Relaxed structures: amorphous Ag20Sb16Ge8Te56

A learned potential made each cell by melting and quenching, and DFT then relaxed it at 0 K.

A cell of the glass, with its volume free (20 Ag, 8 Ge, 16 Sb and 56 Te atoms), relaxed in r2SCAN+rVV10:
100
Lattice="14.4987 0 0 0 14.4987 0 0 0 14.4987" pbc="T T T"
Ag 8.486 1.55 0.071
Te 8.363 13.302 0.122
Ge 4.231 9.694 0.212
Te 11.224 2.161 0.307
Te 10.414 7.171 0.678
Te 4.995 1.103 0.949
Ag 13.16 7.69 1.1
Te 6.466 8.252 1.1
Te 0.729 1.82 1.268
Sb 0.218 11.366 1.26
Ag 1.347 6.784 1.443
Ge 8.451 4.43 1.888
Te 8.592 10.436 2.141
Te 3.619 5.115 2.158
Sb 2.678 0.006 2.298
Te 11.15 4.229 2.275
Te 2.485 9.548 2.334
Ag 7.481 0.101 2.399
Ag 0.778 4.246 2.779
Te 10.797 12.07 3.045
Sb 13.279 1.061 3.322
Ag 5.014 3.097 3.409
Sb 7.398 6.447 3.38
Sb 9.845 8.054 3.441
Te 12.514 9.813 3.357
Te 4.459 11.646 3.435
Te 7.694 2.578 3.623
Te 13.98 6.663 3.554
Ag 5.221 8.804 3.565
Te 14.456 13.063 3.986
Ag 4.805 6.005 4.543
Te 3.284 1.264 4.743
Te 6.651 13.314 4.763
Te 11.047 5.693 5.062
Sb 2.092 7.461 5.127
Te 0.003 2.882 5.213
Te 10.807 1.058 5.314
Ag 9.138 12.275 5.344
Ag 6.662 10.482 5.375
Ag 2.473 12.108 5.369
Te 8.232 4.628 5.913
Ge 12.002 3.34 5.962
Ag 1.095 0.148 6.116
Te 0.831 9.877 6.108
Te 8.967 9.184 6.169
Ag 12.477 9.917 6.205
Te 4.735 8.273 6.263
Te 5.446 3.856 6.408
Ge 5.383 0.408 6.67
Te 1.622 5.552 7.145
Te 10.953 11.958 7.388
Te 8.016 6.962 7.732
Te 3.686 12.977 7.758
Sb 11.323 0.27 8.067
Te 12.112 7.938 8.166
Ag 13.646 5.544 8.25
Te 14.119 14.311 8.387
Te 7.6 0.627 8.548
Te 11.812 3.43 8.588
Te 7.377 11.149 8.646
Sb 4.607 10.418 8.712
Ag 13.68 11.576 8.703
Te 2.69 2.27 8.768
Te 1.249 9.742 8.835
Ag 10.267 5.774 8.897
Te 5.956 4.925 9.058
Ag 14.428 2.605 9.391
Sb 3.072 4.761 10.033
Sb 9.801 9.197 10.146
Ag 2.606 14.292 10.05
Sb 5.885 2.128 10.33
Ge 13.643 8.472 10.33
Te 11.508 11.427 10.713
Sb 7.898 13.068 10.714
Sb 3.787 7.891 10.901
Te 0.269 5.908 10.978
Te 11.095 0.438 11.351
Te 1.075 12.482 11.443
Te 6.382 6.863 11.463
Te 5.277 13.844 11.546
Te 4.213 10.579 11.6
Te 9.579 5.334 11.68
Te 8.22 2.435 11.864
Te 11.32 7.638 11.955
Ge 13.504 14.122 12.09
Te 0.197 1.922 12.162
Sb 12.106 3.182 12.285
Te 8.06 10.066 12.431
Te 3.774 3.549 12.614
Ge 11.903 10.849 13.325
Te 13.874 5.407 13.603
Te 14.132 9.431 13.644
Te 3.059 7.417 13.656
Ag 8.002 4.275 13.925
Sb 5.36 5.592 14.012
Te 2.053 12.876 14.056
Ge 9.873 9.626 14.298
Sb 5.553 13.006 14.353
Ag 1.711 4.19 14.476
Te 12.606 13.174 14.484

A cell of the glass, with its volume free (20 Ag, 8 Ge, 16 Sb and 56 Te atoms), relaxed in r2SCAN+rVV10:
100
Lattice="14.5111 0 0 0 14.5111 0 0 0 14.5111" pbc="T T T"
Te 12.828 4.976 0.206
Te 12.585 1.098 0.279
Te 8.782 1.564 0.3
Te 2.239 5.301 0.664
Te 8.764 10.949 0.825
Te 4.559 11.274 0.904
Sb 5.906 2.003 1.07
Ag 11.533 11.338 1.195
Te 6.624 4.845 1.305
Te 10.376 4.993 1.47
Te 12.922 8.928 1.729
Te 2.734 9.1 1.878
Te 1.693 14.042 1.923
Ge 0.518 10.649 2.066
Ag 14.431 5.275 2.427
Te 3.45 3.557 2.55
Te 6.329 8.884 2.603
Sb 9.134 8.502 2.741
Te 8.039 12.92 2.71
Ag 4.368 13.48 2.765
Ag 11.729 1.17 2.934
Ag 8.23 4.097 3.431
Te 12.518 12.941 3.368
Ge 1.844 1.649 3.459
Te 5.971 0.981 3.745
Te 14.028 2.729 3.709
Ag 6.074 11.417 4.021
Te 9.42 1.82 4.338
Te 5.623 6.549 4.293
Te 0.759 6.607 4.665
Sb 10.143 12.754 4.825
Te 8.466 6.484 4.916
Te 11.67 5.343 5.06
Sb 13.233 8.544 5.078
Te 9.929 9.916 5.108
Te 0.834 10.527 5.055
Ag 13.245 0.488 5.31
Sb 3.245 1.102 5.682
Sb 4.328 8.873 5.664
Te 4.002 12.2 5.722
Ge 10.533 3.239 6.186
Sb 2.934 3.985 6.236
Ge 14.084 4.684 6.248
Te 5.759 4.294 6.329
Ag 7.749 11.014 6.54
Ag 14.216 12.577 6.488
Te 7.626 13.736 6.953
Te 0.899 0.576 7.179
Te 6.615 8.684 7.381
Te 11.952 1.612 7.649
Te 2.646 7.594 7.553
Te 11.706 11.824 7.624
Te 8.936 4.481 7.823
Ag 1.169 9.916 7.91
Ge 5.482 12.516 7.912
Te 13.041 8.709 7.96
Ag 10.052 14.143 8.4
Ag 5.788 5.881 8.562
Sb 5.439 1.907 8.695
Ag 14.356 2.904 8.669
Te 13.941 6.008 8.652
Te 9.712 7.757 8.922
Te 2.998 3.377 9.01
Te 1.059 12.44 9.078
Sb 4.997 9.979 9.389
Sb 9.694 10.6 9.463
Sb 9.129 2.426 9.7
Te 4.317 14.064 9.82
Ag 11.621 5.869 10.104
Te 4.069 7.239 10.195
Te 7.71 6.998 10.844
Te 0.692 10.286 10.804
Te 6.624 3.223 10.937
Te 9.253 13.522 11.105
Te 7.001 10.408 11.332
Ag 6.459 13.13 11.25
Te 12.845 13.999 11.345
Te 0.048 3.238 11.608
Te 10.899 3.591 11.56
Te 11.605 10.233 11.557
Sb 0.996 0.558 11.74
Ge 11.453 7.585 12.029
Te 3.313 10.34 11.977
Ag 7.6 0.991 12.345
Sb 2.669 4.439 12.364
Te 0.682 7.177 12.542
Ag 10.696 0.915 12.618
Te 5.289 6.637 12.885
Te 3.8 1.96 12.986
Te 9.082 7.451 13.282
Ag 10.207 12.039 13.278
Sb 3.274 12.864 13.409
Ag 5.727 9.291 13.658
Sb 8.699 4.327 13.789
Ag 2.961 8.06 13.86
Te 0.352 11.515 13.911
Ge 12.584 13.062 13.89
Ge 13.047 7.497 13.954
Te 6.042 13.602 14.035
Sb 0.958 1.57 14.439

A cell of the glass, with its volume free (20 Ag, 8 Ge, 16 Sb and 56 Te atoms), relaxed in r2SCAN+rVV10:
100
Lattice="14.5471 0 0 0 14.5471 0 0 0 14.5471" pbc="T T T"
Te 9.399 14.35 0.089
Te 0.195 12.148 0.163
Te 13.924 1.758 0.434
Sb 9.748 8.016 0.412
Ag 6.745 10.821 0.574
Ag 13.57 9.581 0.677
Ag 7.737 5.838 0.786
Te 9.495 10.864 0.927
Te 14.038 6.563 1.131
Te 5.462 7.422 1.062
Ge 1.589 0.386 1.154
Te 6.917 13.801 1.532
Te 4.18 11.039 1.579
Sb 9.828 2.068 1.937
Te 3.43 2.351 1.875
Sb 12.695 13.538 1.859
Ag 14.194 3.904 2.11
Te 7.003 2.145 2.332
Te 1.372 8.475 2.254
Te 11.478 6.909 2.419
Ag 7.543 8.555 2.57
Ag 3.492 6.616 2.791
Te 4.08 13.433 3.009
Te 12.832 10.774 3.154
Te 2.131 4.332 3.33
Te 7.471 5.651 3.616
Te 0.284 14.261 3.563
Ag 4.145 9.269 3.656
Sb 0.993 11.305 3.702
Ag 8.226 13.678 3.907
Sb 10.008 4.548 4.286
Te 9.673 9.168 4.37
Te 10.851 13.602 4.5
Te 12.902 2.987 4.601
Te 6.627 10.571 4.583
Te 14.356 6.813 5.109
Ge 5.034 12.457 5.333
Te 3.984 7.522 5.737
Te 2.607 0.653 5.782
Te 5.469 3.761 5.802
Ag 2.636 3.565 5.914
Ag 12.292 8.473 5.87
Ge 8.143 7.459 5.983
Te 8.878 2.581 6.106
Sb 11.382 1.232 6.236
Te 6.784 14.188 6.262
Sb 9.071 11.086 6.412
Ag 0.198 2.245 6.589
Te 10.494 6.232 6.635
Te 0.961 10.913 6.596
Ge 4.839 1.395 6.809
Ag 13.283 4.836 6.795
Sb 1.516 7.667 7.177
Te 11.951 10.795 7.319
Ge 5.211 9.282 7.518
Te 3.539 11.688 7.524
Te 1.371 4.763 7.996
Te 6.307 5.047 8.097
Te 0.09 14.399 8.084
Te 8.306 9.078 8.349
Ag 9.149 4.404 8.432
Te 12.102 3.42 8.946
Te 4.715 1.315 9.429
Ag 7.112 2.739 9.446
Te 13.359 7.47 9.386
Te 12.185 13.868 9.374
Ag 0.117 2.283 9.471
Te 4.016 7.917 9.65
Sb 10.982 9.441 9.599
Te 6.284 12.71 9.605
Sb 3.774 4.013 9.876
Te 9.139 1.26 10.482
Ge 11.908 5.55 10.461
Sb 2.728 10.346 10.464
Te 9.402 6.104 10.742
Te 13.572 10.959 10.968
Te 9.501 11.616 11.02
Te 2.209 13.725 11.117
Ge 4.995 11.44 11.486
Te 1.776 2.741 11.65
Ag 0.048 8.354 11.723
Ag 8.348 3.687 11.829
Sb 0.953 5.482 11.803
Te 12.628 0.328 11.948
Sb 7.702 13.896 11.988
Ag 10.995 2.708 12.113
Te 5.711 4.738 12.067
Ge 14.514 13.028 12.266
Te 6.59 9.621 12.503
Te 5.381 0.994 12.809
Te 12.874 4.809 12.791
Sb 4.398 7.69 12.892
Te 11.891 8.713 13.148
Te 2.117 9.497 13.149
Sb 11.341 11.519 13.152
Sb 3.908 13.182 13.328
Ag 3.88 3.406 13.878
Ag 6.749 3.28 14.298
Te 2.204 5.676 14.291
Te 9.658 4.051 14.429

A cell of the glass, with its volume free (20 Ag, 8 Ge, 16 Sb and 56 Te atoms), relaxed in r2SCAN+rVV10:
100
Lattice="14.5732 0 0 0 14.5732 0 0 0 14.5732" pbc="T T T"
Ag 6.013 4.749 0.208
Te 12.945 11.493 0.254
Te 0.427 5.591 0.526
Ag 4.382 12.233 1.273
Sb 11.399 13.939 1.275
Ge 2.682 2.857 1.389
Te 9.143 12.214 1.387
Ag 0.749 1.228 1.539
Te 1.885 13.259 1.478
Sb 4.107 7.966 1.641
Te 6.068 14.395 1.769
Te 8.389 8.074 1.991
Sb 14.335 9.7 2.085
Te 5.181 2.432 2.248
Te 6.256 6.249 2.473
Ag 11.079 6.952 2.524
Ag 11.664 4.108 2.637
Te 9.656 1.512 2.684
Te 5.338 10.25 2.886
Te 13.707 5.886 2.991
Te 11.447 9.709 3.206
Te 13.541 1.95 3.438
Te 2.926 4.41 3.605
Sb 0.896 11.901 3.764
Ge 7.89 14.334 3.809
Te 9.239 4.585 3.992
Te 2.48 7.841 3.968
Te 12.603 13.819 3.985
Ge 3.128 10.394 4.311
Ag 1.519 1.769 4.422
Te 3.294 14.205 4.892
Ag 4.203 2.343 5.033
Ag 10.313 0.509 5.238
Te 6.404 12.406 5.446
Te 6.895 1.705 5.51
Te 8.373 10.416 5.473
Te 12.143 10.936 5.56
Te 9.554 6.738 5.857
Sb 6.819 7.619 5.913
Ge 9.292 2.818 6.02
Te 14.563 9.667 6.4
Te 13.447 5.956 6.696
Te 4.218 10.891 6.751
Sb 12.822 3.11 6.86
Te 5.729 5.102 7.023
Ge 2.621 13.069 7.247
Te 0.871 1.842 7.303
Te 13.114 14.267 7.302
Sb 1.525 5.3 7.41
Te 10.259 13.401 7.467
Ag 6.798 14.417 7.516
Te 2.594 7.984 7.606
Ag 0.308 12.073 7.926
Sb 8.317 4.534 7.992
Ag 9.969 1.527 8.406
Te 10.887 8.774 8.353
Sb 8.749 10.557 8.385
Te 6.745 8.435 8.668
Te 4.305 14.411 8.916
Ag 13.402 9.875 8.968
Te 11.942 3.148 9.493
Te 7.414 2.176 9.587
Te 3.578 3.267 9.607
Ag 5.14 5.813 9.72
Ag 8.689 14.025 9.737
Te 6.29 12.573 9.802
Ag 8.297 6.596 9.969
Sb 12.809 0.224 10.149
Ge 1.974 8.519 10.139
Te 0.842 1.273 10.181
Te 1.301 5.016 10.21
Te 2.577 11.032 10.444
Te 14.152 7.513 10.582
Te 13.523 11.924 10.837
Ge 5.001 9.85 11.015
Te 10.704 6.206 11.24
Sb 11.218 9 11.491
Te 3.839 7.437 11.626
Te 8.712 10.332 11.72
Ag 10.894 12.065 11.722
Sb 8.967 3.217 11.856
Sb 4.947 2.71 12.117
Te 6.906 5.302 12.109
Te 9.764 0.045 12.253
Sb 6.081 13.33 12.636
Te 3.644 0.072 12.816
Ag 12.257 0.242 13.14
Sb 13.635 4.05 13.104
Te 0.128 1.313 13.357
Ag 14.186 7.699 13.387
Sb 0.821 12.207 13.516
Te 5.341 10.786 13.617
Te 3.311 4.374 13.814
Ge 9.882 6.15 13.881
Te 7.539 2.397 14.122
Te 1.572 9.546 14.239
Te 11.584 8.181 14.411
Te 11.239 3.713 14.46
Ag 8.001 9.862 14.466
Ag 8.129 14.293 14.459

A cell of the glass, with its volume free (20 Ag, 8 Ge, 16 Sb and 56 Te atoms), relaxed in r2SCAN+rVV10:
100
Lattice="14.5743 0 0 0 14.5743 0 0 0 14.5743" pbc="T T T"
Sb 0.126 6.004 0.121
Te 6.97 10.381 0.456
Te 5.488 1.27 0.812
Te 13.373 9.527 0.796
Te 12.151 13.683 0.876
Sb 3.727 8.281 0.992
Ge 0.231 12.712 1.027
Sb 7.681 7.817 1.328
Te 11.105 11.05 1.548
Te 12.535 4.917 1.648
Te 1.713 0.294 1.669
Ag 11.462 7.488 1.684
Ag 5.218 4.056 1.851
Te 8.401 13.377 1.948
Te 1.734 6.843 2.396
Te 3.733 11.253 2.6
Te 7.835 4.428 2.689
Ag 5.707 13.161 3.076
Te 9.373 1.128 3.275
Te 5.592 7.654 3.337
Te 9.527 8.571 3.317
Te 12.042 0.144 3.469
Te 3.034 3.625 3.503
Te 0.07 12.347 3.719
Ag 10.089 5.929 3.773
Sb 13.591 3.435 3.925
Ag 2.968 13.535 3.977
Te 13.592 8.767 4.238
Sb 6.131 0.902 4.464
Ge 4.728 9.913 4.73
Te 7.172 11.199 4.855
Te 10.995 3.681 5.061
Sb 12.224 11.166 5.106
Te 3.45 1.388 5.201
Ge 1.361 9.92 5.379
Te 0.306 5.436 5.465
Te 6.78 4.165 5.713
Sb 4.214 5.484 5.655
Sb 12.506 6.986 6.198
Ag 1.067 13.743 6.24
Te 14.06 1.421 6.397
Te 3.462 12.095 6.661
Ag 7.531 9.26 6.808
Te 10.646 13.579 6.799
Te 10.317 9.266 6.948
Ge 6.118 12.35 7.043
Te 6.798 0.357 7.143
Te 14.248 11.319 7.136
Sb 8.064 6.227 7.26
Te 1.957 8.067 7.386
Ag 12.026 4.354 7.571
Te 5.577 7.56 7.737
Ag 0.405 3.72 7.792
Te 3.293 3.786 7.802
Sb 13.911 8.252 8.383
Sb 12.621 0.196 8.493
Ag 4.692 1.35 8.586
Te 2.246 0.039 8.817
Te 10.671 2.186 8.851
Ag 2.607 10.274 8.877
Ge 9.276 12.736 8.912
Ag 7.261 11.185 9.009
Te 13.612 5.599 9.525
Te 8.259 4.642 9.636
Sb 10.818 8.821 9.68
Sb 4.954 5.104 9.943
Te 11.568 11.66 9.938
Ag 10.894 5.48 9.998
Te 0.596 1.973 10.313
Te 4.811 11.03 10.362
Te 9 0.296 10.545
Te 8.15 9.084 10.513
Te 2.36 6.093 10.628
Ag 3.718 8.517 11.018
Te 0.944 11.741 10.986
Ge 3.22 13.209 11.042
Te 5.067 2.504 11.22
Ag 10.738 2.831 11.549
Ag 8.848 6.438 11.704
Ag 2.459 3.491 11.846
Te 7.012 13.386 12.23
Te 13.165 3.852 12.27
Te 6.059 6.882 12.323
Te 0.112 0.091 12.599
Sb 12.68 9.161 12.608
Ag 8.375 10.889 12.643
Ag 5.689 9.694 12.704
Te 11.084 11.591 12.728
Te 1.84 8.653 13.128
Te 10.923 7.152 13.379
Sb 3.074 0.45 13.641
Ag 6.102 3.402 13.607
Ge 1.5 11.232 13.574
Te 3.911 12.296 13.899
Te 9.752 1.957 14.03
Ge 7.684 0.222 14.346
Te 4.389 5.759 14.284
Sb 13.804 2.124 14.392
Te 1.668 3.594 14.539
Te 8.567 4.423 14.455

A cell of the glass, with its volume free (20 Ag, 8 Ge, 16 Sb and 56 Te atoms), relaxed in r2SCAN+rVV10:
100
Lattice="14.5944 0 0 0 14.5944 0 0 0 14.5944" pbc="T T T"
Te 13.3 12.048 0.049
Te 3.81 4.251 0.178
Sb 1.931 11.45 0.26
Te 7.596 12.636 0.326
Ge 1.322 7.044 0.557
Te 11.298 6.763 0.754
Te 3.746 14.156 0.904
Sb 13.887 0.036 1.181
Te 9.021 9.973 1.207
Sb 3.821 7.688 1.419
Te 7.428 2.391 1.514
Te 9.975 13.867 1.647
Sb 11.06 4.153 1.948
Te 7.288 6.057 1.909
Te 14.238 8.226 2.322
Te 13.835 3.819 2.541
Ag 6.215 12.705 2.742
Sb 4.968 3.951 2.788
Te 2.06 9.659 2.926
Ge 7.725 8.383 2.992
Ge 9.916 11.634 3.051
Ge 2.809 0.013 3.288
Ge 7.645 0.402 3.445
Te 0.549 13.364 3.406
Te 2.517 2.559 3.634
Te 5.6 9.763 3.634
Te 3.232 6.127 3.799
Te 11.746 0.423 3.919
Te 12.243 11.05 4.025
Ag 13.547 6.244 4.124
Ag 8.893 5.233 4.163
Sb 9.514 2.18 4.436
Te 4.43 13.263 4.841
Te 9.373 7.98 4.958
Ag 0.216 3.868 5.185
Te 8.426 12.271 5.175
Te 5.819 1.25 5.429
Ag 5.086 7.614 5.398
Ag 2.32 8.52 5.506
Te 6.92 4.082 5.831
Te 11.509 5.571 5.877
Sb 11.243 12.989 5.931
Ag 7.148 9.721 5.965
Te 14.188 8.588 6.538
Te 1.727 5.675 6.826
Te 9.824 1.496 7.116
Ag 7.596 14.472 7.138
Te 13.782 2.16 7.229
Te 14.205 12.903 7.365
Te 3.132 3.424 7.634
Ag 8.736 4.04 7.857
Te 5.505 6.499 7.891
Te 2.572 14.541 7.885
Sb 13.212 4.824 8.028
Te 3.068 9.826 7.966
Te 10.732 10.516 8.146
Ge 13.338 10.578 8.105
Sb 8.48 6.976 8.205
Te 7.552 9.754 8.656
Te 6.004 12.905 8.771
Sb 1.179 7.814 8.919
Sb 5.055 1.038 8.959
Ag 12.939 0.027 9.149
Sb 11.315 7.837 9.062
Ag 1.914 12.127 9.081
Sb 1.265 2.024 9.386
Te 10.855 4.333 9.573
Te 10.169 13.941 9.585
Sb 5.072 8.685 9.705
Ag 4.591 4.459 9.838
Te 7.183 3.179 10.187
Te 13.935 9.712 10.475
Ag 11.156 1.731 10.688
Ag 8.091 0.657 10.981
Ge 8.287 6.909 11.039
Te 0.675 4.888 11.233
Te 3.095 6.339 11.221
Te 6.948 12.602 11.431
Te 3.718 1.458 11.484
Te 10.388 8.324 11.648
Te 13.741 1.031 11.797
Sb 13.427 12.772 11.85
Te 2.193 12.219 11.896
Ge 3.268 9.689 12.148
Te 10.562 12.696 12.102
Ag 11.099 4.111 12.28
Ag 4.561 13.506 12.298
Ag 5.308 3.56 12.484
Te 8.228 4.61 12.46
Te 6.708 8.276 12.676
Te 12.868 6.166 13.024
Ag 9.922 0.575 13.286
Te 0.897 9.022 13.431
Ag 5.071 6.29 13.526
Te 7.124 0.761 13.827
Te 1.549 0.764 14.171
Te 11.689 2.423 14.311
Sb 0.35 4.618 14.284
Ag 8.716 7.121 14.316
Te 4.591 10.417 14.411
